Relaxed structures: Al0.25Ga0.75As/In0.125Al0.375Ga0.5As on GaAs(001)

Each layer is strained to the substrate's lattice, and an alloy is one quasirandom cell.

A superlattice of the two layers (Al15As48Ga29In4), relaxed in r2SCAN:
96
Lattice="7.9917 0 0 0 7.9917 0 0 0 34.2813" pbc="T T T"
Ga 0.001 3.995 0.734
Ga 3.995 3.995 0.738
Al 0.003 7.989 0.684
Ga 3.997 7.99 0.683
As 1.997 0 2.103
As 5.997 -0.001 2.103
As 1.997 3.994 2.143
As 5.994 3.994 2.14
Al 2 1.988 3.528
Ga 5.992 1.99 3.536
Al 2 6.002 3.526
Ga 5.992 5.999 3.534
As 0.003 1.993 4.94
As 3.993 1.994 4.941
As 0.002 5.996 4.937
As 3.994 5.995 4.939
Ga 7.989 3.996 6.35
Ga 3.999 3.996 6.351
Ga 3.999 7.989 6.351
Ga 7.988 7.989 6.351
As 1.997 0.001 7.756
As 1.999 3.993 7.764
As 5.993 3.994 7.766
As 5.994 7.99 7.759
Al 1.996 1.992 9.17
Ga 5.993 1.991 9.172
Ga 1.997 5.998 9.166
Ga 5.994 5.997 9.17
As 0 1.981 10.58
As 3.994 1.983 10.579
As 3.996 6.005 10.579
As 7.991 6.008 10.58
Al 0 -0.001 12.017
Ga 0 3.996 11.96
Ga 3.996 3.995 11.962
Ga 3.998 7.99 12.02
As 1.998 3.995 13.364
As 5.993 3.996 13.361
As 1.993 7.99 13.443
As 5.997 7.989 13.443
Al 2 2.032 14.81
Ga 5.993 2.035 14.814
Al 2 5.957 14.812
Ga 5.993 5.954 14.816
As 0.003 2.093 16.214
As 3.992 2.098 16.214
As 0.003 5.897 16.216
As 3.993 5.891 16.217
In 3.998 0.001 17.731
In 7.988 0.001 17.734
Al 4.001 3.993 17.738
Ga 7.99 3.994 17.741
As 2.001 3.997 19.176
As 5.993 4.002 19.179
As 1.998 0.001 19.35
As 5.993 0.002 19.356
Ga 1.997 2.038 20.667
Ga 5.995 2.042 20.667
Ga 1.996 5.956 20.67
Al 5.994 5.96 20.666
As 0 2.015 22.079
As 3.995 2.012 22.08
As 3.998 5.982 22.079
As 7.989 5.979 22.079
Ga 0.002 0.002 23.489
Al 3.995 0.001 23.491
Ga 0.001 3.997 23.492
Ga 3.995 3.996 23.487
As 1.999 0.003 24.924
As 5.993 0 24.923
As 1.999 4.006 24.886
As 5.993 3.997 24.887
Ga 1.995 2.032 26.312
Al 5.995 2.024 26.311
Al 1.996 5.975 26.323
Al 5.995 5.969 26.316
As 3.998 2.089 27.713
As 7.989 2.086 27.718
As 3.997 5.902 27.715
As 7.99 5.903 27.72
In 0.002 0.001 29.248
In 3.995 0.002 29.245
Ga 0.003 3.993 29.238
Al 3.995 3.994 29.227
As 2.003 3.996 30.671
As 5.989 3.998 30.666
As 1.999 -0.001 30.867
As 5.993 0 30.868
Ga 1.996 2.046 32.171
Ga 5.995 2.048 32.167
Ga 1.997 5.946 32.174
Al 5.997 5.948 32.164
As 3.997 2.028 33.581
As 7.99 2.023 33.583
As 4.001 5.962 33.579
As 7.987 5.966 33.581
